Relaxed structures from a DFT study of interstitial H near the interface of SiO2 on Si(111)

They can include metastable forms and reference structures, such as a clean host or a free molecule. Learned potentials proposed many of the starting structures, and made any amorphous part.

A periodic cell (H7O85Si182, net moment 1 μB), relaxed in r2SCAN:
274
Lattice="11.5491 0 0 0 13.3358 0 -0.2515 0.7446 30.4363" pbc="T T T"
Si 9.531 3.628 0.544
Si 7.59 0.203 0.632
Si 11.375 0.303 0.62
Si 1.941 3.462 0.721
Si 0.019 6.899 0.725
Si 3.745 6.939 0.736
Si 1.839 10.261 0.706
Si 5.599 10.331 0.686
Si 9.569 10.262 0.66
Si 3.762 0.398 0.754
Si 5.661 3.598 0.799
Si 7.603 6.853 0.837
Si 7.58 9.164 1.344
Si 1.787 12.543 1.293
Si 7.635 2.463 1.379
Si 11.444 2.513 1.419
Si 1.887 5.723 1.48
Si 9.597 5.808 1.472
Si 11.474 9.136 1.475
Si 3.747 9.16 1.523
Si 5.649 12.522 1.49
Si 9.517 12.472 1.466
Si 5.649 5.812 1.574
Si 3.803 2.504 1.733
Si 1.446 12.724 3.593
Si 7.616 9.154 3.745
Si 7.644 2.46 3.774
Si 11.438 2.536 3.799
Si 1.873 5.775 3.845
Si 9.573 5.815 3.829
Si 11.483 9.132 3.825
Si 5.741 12.509 3.843
Si 9.523 12.478 3.82
Si 5.696 5.782 3.907
Si 3.815 9.072 3.865
Si 3.787 2.483 4.022
H 2.777 11.923 4.179
Si 1.781 1.431 4.643
Si 9.553 1.362 4.601
Si 7.652 4.675 4.597
Si 11.476 4.727 4.642
Si 1.852 8.009 4.616
Si 5.746 8.007 4.633
Si 9.534 8.044 4.589
Si 7.622 11.349 4.601
Si 11.416 11.357 4.601
Si 5.737 1.368 4.673
Si 3.777 4.709 4.722
Si 4.068 11.199 4.776
Si 1.835 1.342 7.004
Si 5.739 1.354 7.016
Si 9.557 1.361 6.965
Si -0.057 4.695 6.992
Si 3.788 4.698 7.049
Si 7.651 4.694 6.96
Si 1.865 8.012 6.969
Si 5.728 8.033 6.993
Si 9.556 8.033 6.965
Si 7.644 11.35 6.968
Si -0.057 11.368 6.963
Si 3.819 11.346 7.079
Si 7.652 0.228 7.774
Si 11.459 0.238 7.786
Si 3.79 0.259 7.786
Si 1.854 3.572 7.784
Si 5.735 3.586 7.769
Si 9.562 3.582 7.756
Si -0.065 6.921 7.762
Si 3.794 6.927 7.781
Si 7.641 6.912 7.777
Si 1.85 10.232 7.755
Si 5.748 10.239 7.82
Si 9.572 10.252 7.766
Si 1.865 3.578 10.134
Si 5.746 3.583 10.114
Si 9.569 3.586 10.107
Si -0.045 6.923 10.124
Si 3.799 6.919 10.128
Si 7.644 6.917 10.146
Si 1.85 10.229 10.112
Si 9.576 10.253 10.138
Si -0.083 13.568 10.147
Si 7.647 13.565 10.127
Si 3.793 0.252 10.156
Si 5.74 10.244 10.169
Si -0.074 2.468 10.896
Si 3.814 2.501 10.897
Si 7.662 2.452 10.894
Si 1.878 5.802 10.918
Si 5.71 5.794 10.921
Si 9.582 5.811 10.894
Si 3.785 9.141 10.892
Si 7.665 9.142 10.945
Si 1.853 12.447 10.89
Si 5.724 12.469 10.944
Si -0.069 9.128 10.955
Si 9.542 12.463 10.969
Si 7.678 2.449 13.244
Si -0.066 2.472 13.24
Si 3.83 2.529 13.245
Si 9.599 5.818 13.242
Si 3.778 9.141 13.232
Si 1.845 12.431 13.237
Si 1.893 5.802 13.283
Si 5.704 5.785 13.282
Si -0.082 9.12 13.334
Si 7.664 9.152 13.304
Si 5.722 12.474 13.311
Si 9.518 12.473 13.346
Si 1.9 1.357 13.857
Si 7.679 4.683 13.946
Si 5.73 1.391 14.031
Si -0.04 4.689 14.036
Si 5.712 8.033 13.964
Si 3.781 11.346 14.037
Si 9.586 1.374 14.129
Si 1.882 8.021 14.066
Si 9.532 7.996 14.15
Si -0.105 11.359 14.08
Si 3.784 4.715 14.195
Si 7.605 11.343 14.207
Si 1.94 1.336 16.143
Si 7.706 4.651 16.26
Si 5.704 8.035 16.281
Si 5.725 1.404 16.374
Si -0.009 4.704 16.385
Si 1.894 8.027 16.422
Si 3.749 11.336 16.384
Si 11.385 11.354 16.439
Si 9.616 1.4 16.523
Si 9.492 7.934 16.542
Si 3.784 4.724 16.645
Si 7.561 11.325 16.635
Si 3.81 13.575 17.047
Si 1.776 10.267 17.111
Si 0.076 13.614 17.083
Si 1.823 3.445 17.165
Si 5.813 3.632 17.169
Si 7.461 6.783 17.17
Si -0.026 6.918 17.189
Si 7.617 13.641 17.188
Si 9.625 3.672 17.254
Si 3.862 7.043 17.324
Si 5.565 10.149 17.292
Si 9.505 10.15 17.325
H 3.766 13.608 18.527
O 1.525 2.996 18.744
O 6.925 6.464 18.724
O 1.653 10.307 18.744
O 0.544 13.787 18.667
O 7.426 0.547 18.812
O 6.16 3.863 18.777
O 9.735 3.906 18.895
O 4.139 7.437 18.929
O 5.242 9.848 18.906
O 9.573 9.922 18.974
Si 0.167 6.822 19.52
Si 1.196 1.635 19.564
Si 6.568 5.168 19.661
H 1.2 5.836 19.912
Si 4.535 8.724 19.871
O 10.244 6.285 20.05
O 0.597 8.287 20.131
O 7.992 11.669 20.052
Si 9.524 4.827 20.225
Si 1.611 9.562 20.169
Si 8.034 13.275 20.164
O 2.542 1.097 20.278
Si 8.909 10.38 20.376
O 9.541 13.799 20.366
O 7.93 4.901 20.489
O 3.138 9.186 20.543
O 0.129 1.922 20.737
O 5.303 5.378 20.662
O 7.985 9.251 21.063
O 5.529 8.493 21.151
O 1.113 10.652 21.243
O 10.045 10.747 21.444
O 7.195 13.749 21.425
Si 10.641 0.908 21.454
O 4.776 1.405 21.542
O 10.156 4.175 21.541
Si 3.178 1.472 21.706
Si -0.121 11.304 22.034
O -0.14 12.917 21.954
O 2.717 2.965 22.149
Si 6.704 9.183 22.054
Si 5.174 5.528 22.269
Si 6.035 0.886 22.398
O 1.355 6.789 22.601
O 6.299 10.662 22.583
O 10.018 1.794 22.668
O 6.615 6.129 22.666
O 3.915 6.452 22.739
Si 10.437 3.358 22.891
O 2.669 13.775 22.855
H 0.564 7.18 22.978
O 5.108 4.12 23.062
O 6.63 2.037 23.346
O 0.428 3.44 23.281
O 5.564 13.014 23.337
Si 1.996 3.391 23.544
O 7.077 8.44 23.465
Si 2.542 6.341 23.614
O -0.008 10.851 23.567
Si 6.033 11.584 23.883
Si 6.998 6.919 24.007
Si 5.991 3.286 24.123
O 9.684 4.037 24.135
O 2.467 4.809 24.096
Si 2.274 0.703 24.412
O 8.405 6.359 24.614
O 2.352 2.292 24.674
O 0.749 13.599 24.652
O 7.203 4.092 24.79
O 4.819 11.048 24.798
O 7.335 11.752 24.847
H 9.858 13.054 24.833
O 2.296 10.868 24.945
O 5.77 6.631 25.049
O 2.372 7.166 25.008
Si 0.712 10.588 24.977
Si 8.623 4.796 25.054
O 5.027 2.825 25.333
O 0.564 9.027 25.312
O 3.298 13.24 25.372
Si 3.542 11.653 25.585
Si 11.098 13.066 25.603
Si 1.467 7.944 26.097
O 0.019 11.568 26.062
Si 7.542 11.989 26.439
O 9.047 4.702 26.61
Si 5.71 6.258 26.632
O 7.527 13.56 26.817
O 10.91 0.675 26.887
Si 5.058 3.231 26.898
O 8.942 11.306 26.886
O 5.757 4.691 27.01
O 0.345 7.126 26.961
O 7.031 6.999 27.156
O 2.47 8.604 27.188
O 3.757 11.428 27.176
O 4.348 6.794 27.282
O 6.366 11.277 27.26
O 3.586 3.285 27.538
O 5.886 2.114 27.71
O 10.908 3.199 27.735
O 8.45 2.45 27.789
O 10.627 9.373 27.79
Si 7.289 1.363 27.94
Si 9.392 3.746 27.87
Si -0.099 1.694 28
O 1.508 1.756 27.959
Si 3.76 8.091 28.022
O 4.91 9.22 28.016
Si 5.023 10.83 27.996
O 9.464 7.052 28.092
Si 10.904 7.785 28.071
Si 9.302 10.271 28.074
O 8.058 9.235 28.217
Si 7.961 7.622 28.282
Si 2.66 2.63 28.678
O 9.211 4.454 29.32
O 7.307 0.734 29.428
O 10.917 1.145 29.424
O 9.454 11.101 29.449
O 0.014 7.61 29.529
O 3.372 7.707 29.531
O 5.066 11.347 29.516
O 3.518 1.589 29.591
O 1.982 3.826 29.561
O 7.264 7.229 29.668
H 1.624 10.918 29.651
H 5.247 4.361 29.753

A periodic cell (H7O85Si182, charge -1), relaxed in r2SCAN:
274
Lattice="11.5491 0 0 0 13.3358 0 -0.2515 0.7446 30.4363" pbc="T T T"
Si 11.36 0.287 0.546
Si 9.537 3.6 0.544
Si 7.587 0.202 0.63
Si 1.834 10.152 0.564
Si 3.785 0.383 0.65
Si 1.95 3.46 0.718
Si 0.009 6.884 0.737
Si 3.746 6.926 0.746
Si 9.563 10.245 0.668
Si 5.592 10.32 0.691
Si 5.643 3.569 0.819
Si 7.596 6.831 0.845
Si 1.81 12.466 0.85
Si 7.632 2.453 1.389
Si 11.463 2.478 1.412
Si 7.572 9.148 1.354
Si 1.883 5.715 1.492
Si 9.592 5.781 1.478
Si 3.735 9.149 1.524
Si 11.471 9.125 1.482
Si 5.645 12.516 1.487
Si 9.52 12.461 1.456
Si 5.641 5.791 1.586
Si 3.779 2.452 1.738
H 1.806 12.485 2.483
Si 7.642 2.462 3.785
Si 11.466 2.474 3.798
Si 9.581 5.79 3.838
Si 7.612 9.147 3.757
Si 11.477 9.131 3.834
Si 5.681 12.496 3.848
Si 9.539 12.48 3.815
Si 1.869 5.763 3.856
Si 5.679 5.809 3.92
Si 3.762 9.14 3.871
Si 3.786 2.468 4.032
Si 1.859 12.468 4.224
Si 9.554 1.359 4.609
Si 7.638 4.686 4.604
Si 11.487 4.673 4.641
Si 1.845 8.004 4.62
Si 5.706 8.048 4.636
Si 9.534 8.031 4.594
Si 7.615 11.355 4.594
Si 1.815 1.392 4.718
Si 5.74 1.356 4.672
Si 3.775 4.701 4.726
Si 3.813 11.34 4.711
Si 11.426 11.341 4.659
Si 5.731 1.349 7.022
Si 9.56 1.357 6.978
Si -0.056 4.685 6.997
Si 7.644 4.691 6.968
Si 1.858 8.013 6.977
Si 5.72 8.047 6.998
Si 9.546 8.023 6.973
Si 3.8 11.348 7.05
Si 7.635 11.348 6.968
Si 11.456 11.35 7
Si 1.832 1.369 7.053
Si 3.788 4.704 7.058
Si 7.649 0.227 7.771
Si 11.46 0.23 7.794
Si 3.783 0.251 7.792
Si 1.862 3.597 7.823
Si 5.731 3.579 7.77
Si 9.56 3.578 7.756
Si 3.791 6.933 7.78
Si 7.63 6.912 7.775
Si 11.48 6.914 7.761
Si 1.841 10.234 7.757
Si 9.542 10.231 7.793
Si 5.73 10.252 7.817
Si 5.746 3.581 10.115
Si 9.569 3.584 10.108
Si -0.047 6.92 10.122
Si 3.796 6.916 10.129
Si 7.641 6.92 10.146
Si 1.846 10.225 10.113
Si 7.646 13.56 10.125
Si 3.795 0.252 10.16
Si 1.866 3.591 10.165
Si 5.736 10.247 10.165
Si 9.563 10.243 10.159
Si 11.463 13.566 10.153
Si 7.663 2.448 10.889
Si -0.072 2.467 10.899
Si 3.816 2.499 10.9
Si 1.875 5.807 10.931
Si 5.71 5.792 10.919
Si 9.581 5.811 10.891
Si 3.785 9.139 10.889
Si 1.854 12.444 10.889
Si 5.724 12.467 10.944
Si -0.071 9.124 10.952
Si 7.654 9.142 10.954
Si 9.54 12.459 10.971
Si 7.682 2.447 13.239
Si -0.061 2.471 13.242
Si 3.834 2.527 13.247
Si 9.602 5.816 13.238
Si 3.783 9.14 13.229
Si 1.848 12.429 13.236
Si 1.897 5.809 13.291
Si 5.707 5.782 13.281
Si -0.079 9.117 13.331
Si 7.661 9.147 13.307
Si 5.726 12.473 13.311
Si 9.52 12.47 13.346
Si 1.905 1.353 13.856
Si 7.684 4.68 13.94
Si 5.736 1.39 14.029
Si -0.035 4.689 14.033
Si 5.711 8.026 13.964
Si 3.785 11.345 14.032
Si 9.591 1.372 14.125
Si 1.887 8.027 14.07
Si 9.536 7.993 14.143
Si -0.101 11.357 14.075
Si 3.789 4.715 14.195
Si 7.608 11.34 14.206
Si 1.948 1.335 16.142
Si 7.712 4.651 16.253
Si 5.709 8.035 16.279
Si 5.733 1.406 16.371
Si -0.003 4.703 16.382
Si 1.901 8.032 16.423
Si 3.756 11.334 16.38
Si 11.393 11.355 16.434
Si 9.622 1.402 16.518
Si 9.502 7.933 16.534
Si 3.791 4.725 16.643
Si 7.569 11.325 16.633
Si 3.82 13.574 17.045
Si 1.782 10.269 17.111
Si 0.082 13.615 17.08
Si 1.83 3.445 17.163
Si 5.82 3.634 17.166
Si 9.63 3.673 17.25
Si 7.472 6.786 17.159
Si -0.018 6.918 17.186
Si 7.625 13.643 17.184
Si 3.87 7.045 17.323
Si 9.514 10.148 17.318
Si 5.573 10.151 17.288
H 3.78 13.601 18.525
O 1.528 2.998 18.746
O 6.941 6.472 18.719
O 1.654 10.316 18.747
O 0.541 13.788 18.671
O 7.437 0.553 18.812
O 6.168 3.869 18.777
O 9.736 3.908 18.895
O 4.145 7.44 18.932
O 5.25 9.854 18.907
O 9.587 9.913 18.97
Si 0.173 6.823 19.514
Si 1.201 1.635 19.56
Si 6.576 5.178 19.651
H 1.204 5.838 19.916
Si 4.539 8.73 19.866
O 8.015 11.672 20.04
O 10.252 6.286 20.054
O 0.604 8.286 20.134
Si 9.526 4.83 20.221
Si 1.616 9.564 20.166
Si 8.044 13.277 20.159
O 2.548 1.097 20.273
Si 8.921 10.377 20.367
O 9.544 13.815 20.379
O 7.933 4.91 20.491
O 3.143 9.191 20.543
O 5.308 5.403 20.647
O 0.145 1.92 20.747
O 7.985 9.259 21.059
O 5.529 8.506 21.154
O 1.122 10.65 21.248
O 10.053 10.737 21.442
O 7.196 13.724 21.424
Si 10.652 0.911 21.463
O 4.785 1.401 21.536
O 10.152 4.171 21.539
Si 3.186 1.468 21.699
Si 6.704 9.2 22.048
Si -0.116 11.299 22.034
O -0.139 12.912 21.957
O 2.724 2.957 22.153
Si 5.177 5.549 22.252
Si 6.045 0.887 22.393
O 1.349 6.76 22.61
O 6.302 10.683 22.575
O 10.041 1.798 22.684
O 6.612 6.156 22.657
O 3.913 6.46 22.736
O 2.684 13.767 22.847
Si 10.445 3.369 22.893
O 5.121 4.131 23.026
H 0.555 7.143 22.988
O 6.65 2.053 23.316
O 0.437 3.472 23.278
O 5.574 13.034 23.355
Si 2.003 3.389 23.545
O 7.077 8.464 23.465
Si 2.546 6.332 23.62
O -0.007 10.841 23.568
Si 6.038 11.594 23.883
Si 6.997 6.94 24
Si 6.001 3.299 24.089
O 9.692 4.051 24.136
O 2.498 4.798 24.104
Si 2.276 0.691 24.4
O 8.406 6.378 24.599
O 0.753 13.573 24.622
O 2.336 2.279 24.671
O 7.205 4.111 24.761
O 4.821 11.05 24.79
O 7.339 11.75 24.849
H 9.861 13.048 24.833
O 2.3 10.858 24.943
Si 8.621 4.815 25.043
O 5.77 6.652 25.043
O 2.367 7.156 25.012
Si 0.715 10.58 24.976
O 5.025 2.833 25.287
O 0.565 9.02 25.313
O 3.294 13.233 25.37
Si 3.544 11.647 25.583
Si 11.108 13.06 25.591
Si 1.464 7.936 26.104
O 0.024 11.564 26.059
Si 7.542 11.987 26.443
O 9.026 4.731 26.602
Si 5.708 6.263 26.623
O 7.527 13.557 26.818
O 10.95 0.687 26.862
Si 5.044 3.237 26.855
O 8.942 11.302 26.889
O 5.752 4.692 26.977
O 0.339 7.121 26.965
O 7.029 6.995 27.155
O 2.467 8.596 27.193
O 3.759 11.422 27.172
O 4.344 6.791 27.276
O 6.363 11.271 27.255
O 3.556 3.306 27.46
O 5.873 2.118 27.661
O 8.436 2.466 27.743
O 10.905 3.227 27.655
Si 9.385 3.757 27.847
O 10.621 9.365 27.789
Si 7.279 1.378 27.924
Si -0.114 1.729 27.981
O 1.494 1.771 28.03
Si 3.758 8.083 28.029
O 4.907 9.213 28.009
Si 5.023 10.822 27.998
O 9.459 7.046 28.097
Si 10.9 7.778 28.081
Si 9.297 10.264 28.078
O 8.051 9.228 28.21
Si 7.955 7.616 28.287
Si 2.68 2.678 28.657
O 9.225 4.431 29.314
O 7.291 0.77 29.418
O 10.784 1.231 29.373
O 3.634 1.688 29.524
O 2.017 3.877 29.545
O 0.007 7.603 29.536
O 3.378 7.694 29.535
H 1.621 10.568 29.544
O 9.445 11.091 29.452
O 5.066 11.338 29.514
O 7.257 7.222 29.67
H 5.236 4.349 29.771

A periodic cell (H7O85Si182, charge +1), relaxed in r2SCAN:
274
Lattice="11.5491 0 0 0 13.3358 0 -0.2515 0.7446 30.4363" pbc="T T T"
Si 9.53 3.612 0.539
Si 7.607 0.193 0.622
Si 1.85 10.199 0.637
Si 9.581 10.247 0.643
Si 11.416 0.268 0.665
Si 1.951 3.453 0.718
Si 0.019 6.877 0.708
Si 3.752 6.909 0.711
Si 5.606 10.321 0.662
Si 3.789 0.374 0.76
Si 5.665 3.58 0.799
Si 7.609 6.835 0.821
Si 7.586 9.152 1.321
Si 1.844 12.459 1.307
Si 7.638 2.448 1.376
Si 11.457 2.498 1.411
Si 1.89 5.712 1.474
Si 9.601 5.792 1.467
Si 3.758 9.128 1.489
Si 11.48 9.114 1.457
Si 5.676 12.508 1.484
Si 9.529 12.456 1.455
Si 5.655 5.799 1.56
Si 3.803 2.488 1.736
Si 1.848 12.126 3.642
Si 7.617 9.171 3.726
Si 7.642 2.466 3.768
Si 11.407 2.551 3.787
Si 1.87 5.779 3.836
Si 9.566 5.811 3.822
Si 3.787 9.102 3.837
Si 11.467 9.106 3.811
Si 5.69 12.504 3.834
Si 9.537 12.487 3.806
Si 5.707 5.831 3.891
Si 3.852 2.564 4.024
H 1.958 0.309 4.095
Si 9.544 1.365 4.617
Si 7.64 4.687 4.598
Si 1.847 8.012 4.61
Si 9.515 8.041 4.588
Si 5.734 8.054 4.624
Si 3.813 11.318 4.633
Si 11.421 11.326 4.615
Si 7.617 11.37 4.598
Si 5.746 1.362 4.684
Si 11.473 4.737 4.652
Si 3.794 4.779 4.734
Si 1.815 1.735 4.792
Si 5.736 1.371 7.024
Si 9.547 1.378 6.978
Si 7.641 4.711 6.959
Si 11.478 4.712 7.002
Si 1.855 8.024 6.965
Si 9.543 8.046 6.963
Si 5.716 8.056 6.983
Si 3.763 11.373 6.997
Si 7.63 11.367 6.963
Si 11.48 11.369 6.976
Si 1.832 1.376 7.097
Si 3.789 4.724 7.06
Si 7.643 0.24 7.783
Si 11.439 0.244 7.797
Si 3.795 0.261 7.792
Si 1.848 3.625 7.82
Si 5.73 3.602 7.777
Si 9.549 3.599 7.764
Si 7.627 6.932 7.775
Si 11.473 6.941 7.766
Si 3.786 6.953 7.787
Si 1.839 10.242 7.761
Si 5.705 10.274 7.775
Si 9.549 10.263 7.77
Si 5.737 3.6 10.121
Si 9.556 3.603 10.113
Si -0.059 6.939 10.127
Si 3.788 6.939 10.135
Si 7.629 6.935 10.143
Si 1.835 10.244 10.117
Si 5.708 10.273 10.136
Si 9.559 10.269 10.14
Si 7.637 13.58 10.135
Si 3.782 0.264 10.163
Si 1.855 3.604 10.165
Si 11.454 13.581 10.159
Si -0.088 2.484 10.902
Si 3.806 2.515 10.902
Si 7.651 2.467 10.901
Si 1.867 5.829 10.932
Si 5.697 5.811 10.925
Si 9.567 5.83 10.895
Si 3.772 9.161 10.894
Si 7.636 9.165 10.927
Si 1.841 12.46 10.896
Si 5.712 12.484 10.948
Si -0.086 9.144 10.957
Si 9.529 12.477 10.978
Si -0.077 2.485 13.246
Si 7.669 2.462 13.249
Si 9.588 5.833 13.242
Si 3.768 9.158 13.235
Si 1.835 12.445 13.244
Si 3.822 2.541 13.25
Si 1.883 5.821 13.293
Si 5.694 5.798 13.285
Si -0.094 9.134 13.336
Si 7.644 9.17 13.292
Si 5.712 12.486 13.316
Si 9.508 12.486 13.354
Si 1.89 1.371 13.858
Si 7.67 4.697 13.947
Si 5.721 1.403 14.034
Si -0.051 4.704 14.037
Si 5.7 8.046 13.964
Si 3.771 11.361 14.043
Si 9.576 1.387 14.135
Si 1.871 8.04 14.07
Si 9.515 8.013 14.14
Si -0.115 11.372 14.084
Si 3.774 4.728 14.199
Si 7.594 11.355 14.21
Si 1.932 1.347 16.142
Si 7.701 4.66 16.26
Si 5.696 8.045 16.281
Si 5.718 1.413 16.376
Si -0.016 4.716 16.386
Si 1.885 8.041 16.425
Si 3.743 11.347 16.391
Si 11.379 11.364 16.442
Si 9.607 1.409 16.529
Si 9.48 7.945 16.535
Si 3.777 4.733 16.647
Si 7.553 11.333 16.638
Si 3.802 13.587 17.048
Si 1.77 10.278 17.117
Si 0.07 13.623 17.083
Si 1.816 3.454 17.165
Si 5.808 3.641 17.166
Si 7.452 6.792 17.168
Si -0.037 6.931 17.183
Si 7.608 13.649 17.192
Si 9.621 3.681 17.255
Si 3.854 7.051 17.322
Si 5.559 10.157 17.296
Si 9.498 10.158 17.322
H 3.757 13.625 18.527
O 0.545 0.457 18.663
O 1.521 3.002 18.742
O 6.921 6.47 18.721
O 1.652 10.319 18.749
O 7.416 0.55 18.814
O 6.161 3.869 18.771
O 9.739 3.913 18.893
O 4.135 7.439 18.925
O 5.24 9.85 18.907
O 9.573 9.923 18.966
Si 0.164 6.831 19.515
Si 1.195 1.64 19.564
Si 6.57 5.171 19.659
H 1.202 5.844 19.892
Si 4.534 8.724 19.872
O 10.245 6.292 20.047
O 7.989 11.666 20.04
O 0.596 8.294 20.126
Si 9.528 4.833 20.225
Si 1.613 9.568 20.173
Si 8.031 13.272 20.162
O 2.539 1.101 20.276
Si 8.909 10.379 20.37
O 9.539 13.796 20.357
O 7.934 4.905 20.482
O 3.138 9.188 20.544
O 0.123 1.924 20.732
O 5.306 5.375 20.661
O 5.533 8.483 21.145
O 7.987 9.246 21.053
O 1.115 10.652 21.251
Si 10.636 0.908 21.448
O 10.045 10.75 21.435
O 7.199 13.738 21.43
O 4.777 1.392 21.539
O 10.162 4.183 21.541
Si 3.179 1.469 21.704
Si 6.71 9.171 22.047
Si -0.124 11.307 22.033
O -0.142 12.92 21.954
O 2.73 2.965 22.147
Si 5.185 5.521 22.269
Si 6.033 0.873 22.399
O 1.37 6.793 22.584
O 6.298 10.647 22.579
O 10.01 1.795 22.659
O 6.633 6.113 22.661
O 3.929 6.448 22.739
Si 10.444 3.355 22.884
O 2.662 13.776 22.853
H 0.573 7.174 22.957
O 5.118 4.114 23.066
O 0.436 3.421 23.272
O 5.56 13 23.334
O 6.624 2.02 23.355
Si 2.004 3.389 23.54
O 7.093 8.426 23.456
Si 2.549 6.34 23.602
O -0.021 10.857 23.569
Si 6.031 11.569 23.875
Si 7.016 6.906 23.999
Si 6 3.278 24.125
O 9.703 4.032 24.136
O 2.464 4.811 24.091
Si 2.278 0.705 24.412
O 8.414 6.345 24.625
O 2.366 2.294 24.674
O 0.752 13.609 24.67
O 7.22 4.072 24.794
O 4.819 11.034 24.795
O 7.335 11.736 24.839
O 2.293 10.864 24.936
H 9.859 13.069 24.858
O 5.782 6.617 25.036
O 2.379 7.169 24.995
Si 0.708 10.585 24.97
Si 8.637 4.78 25.055
O 5.037 2.833 25.346
O 0.559 9.024 25.307
O 3.302 13.234 25.367
Si 3.541 11.646 25.573
Si 11.106 13.064 25.617
Si 1.469 7.941 26.081
O 0.022 11.562 26.064
Si 7.54 11.966 26.429
O 9.07 4.669 26.613
Si 5.723 6.262 26.619
O 7.521 13.535 26.817
Si 5.09 3.243 26.907
O 0.352 7.116 26.947
O 8.942 11.286 26.879
O 10.927 13.987 26.924
O 5.792 4.701 27.023
O 7.029 7.033 27.142
O 2.467 8.599 27.182
O 3.756 11.416 27.166
O 4.353 6.791 27.26
O 6.37 11.244 27.252
O 3.626 3.304 27.569
O 5.914 2.122 27.72
O 8.485 2.41 27.802
O 10.931 3.172 27.793
O 10.637 9.362 27.792
Si 7.304 1.343 27.935
O 1.551 1.758 27.927
Si 9.41 3.718 27.875
Si -0.053 1.67 28.019
Si 3.755 8.076 28.009
O 4.896 9.213 28.05
Si 5.019 10.82 27.986
O 9.467 7.04 28.074
Si 10.91 7.77 28.054
Si 9.316 10.265 28.072
Si 7.97 7.619 28.276
O 8.075 9.231 28.259
Si 2.684 2.628 28.675
O 9.21 4.437 29.323
O 9.481 11.111 29.44
O 7.317 14.048 29.426
O 11.048 1.093 29.466
O 0.013 7.584 29.518
O 3.359 7.659 29.512
O 5.067 11.363 29.503
O 3.517 1.58 29.608
O 1.987 3.811 29.566
H 1.619 10.857 29.584
O 7.277 7.196 29.66
H 5.242 4.343 29.755
